Relaxed point defects in PtGeSe (Pca21)

Each is one defect in a periodic cell, named by the atoms that it adds and removes. Nearby atoms may have rearranged, and its site needn't be the most stable one. Unless it was free, the lattice is the bulk crystal's, which may come from another functional.

One Se vacancy (Ge24Pt24Se23), relaxed in r2SCAN+rVV10:
71
Lattice="6.0317 6.0857 -6.0038 -6.0317 -6.0857 -6.0038 -24.1269 -6.0857 0" pbc="T T T"
Ge -14.367 -3.807 -11.302
Se -20.46 -6.897 -9.697
Se -17.395 -5.263 -9.703
Se -8.337 -0.834 -9.7
Se -2.269 -0.816 -9.712
Pt -24.082 -7.712 -9.012
Pt -21.019 -4.494 -9.023
Pt -15.024 -4.501 -9.026
Pt -8.997 -4.509 -9.028
Pt -12.006 -1.58 -9.029
Pt -5.966 -1.578 -9.024
Ge -18.766 -3.777 -8.288
Ge -12.773 -3.805 -8.301
Ge -6.752 -3.799 -8.323
Ge -15.784 -2.273 -8.3
Ge -9.759 -2.282 -8.302
Ge -3.709 -2.269 -8.306
Ge -0.778 2.366 -8.248
Se -21.836 -5.269 -6.752
Se -24.827 -6.931 -6.717
Se -18.806 -6.919 -6.701
Se -12.765 -6.916 -6.691
Se -15.783 -5.252 -6.694
Se -9.752 -5.254 -6.698
Se -18.794 -0.82 -6.686
Se -12.77 -0.832 -6.693
Se -6.717 -0.849 -6.68
Se -9.745 0.824 -6.696
Se -3.721 0.822 -6.7
Pt -0.052 1.581 -6.051
Pt -24.176 -10.596 -6.017
Pt -21.167 -7.672 -6.033
Pt -15.137 -7.669 -6.031
Pt -18.156 -4.502 -6.024
Pt -12.115 -4.499 -6.025
Pt -6.088 -4.514 -6.034
Pt -15.138 -1.579 -6.023
Pt -9.097 -1.584 -6.028
Pt -3.061 -1.583 -6.026
Pt -6.089 1.573 -6.026
Pt 2.966 4.507 -6.032
Ge -26.426 -9.887 -5.283
Ge -23.411 -8.366 -5.301
Ge -17.388 -8.369 -5.302
Ge -20.416 -3.813 -5.318
Ge -14.364 -3.8 -5.296
Ge -8.312 -3.808 -5.315
Ge -17.386 -2.262 -5.278
Ge -11.349 -2.276 -5.298
Ge -5.289 -2.342 -5.284
Ge -2.314 2.277 -5.297
Ge 0.721 3.81 -5.294
Se -20.406 -6.913 -3.697
Se -17.383 -5.255 -3.701
Se -11.339 -5.251 -3.699
Se -8.338 -0.828 -3.698
Se -2.304 -0.824 -3.698
Se -5.327 0.814 -3.702
Se 0.717 0.825 -3.715
Pt -24.066 -7.651 -3.032
Pt -21.066 -4.505 -3.027
Pt -15.017 -4.508 -3.024
Pt -8.969 -4.505 -3.035
Pt -12.019 -1.58 -3.027
Pt -5.957 -1.593 -3.032
Ge -18.824 -3.854 -2.273
Ge -12.773 -3.805 -2.296
Ge -15.805 -2.29 -2.294
Ge -9.766 -2.276 -2.304
Ge -3.701 -2.293 -2.301
Se -21.834 -5.255 -0.639
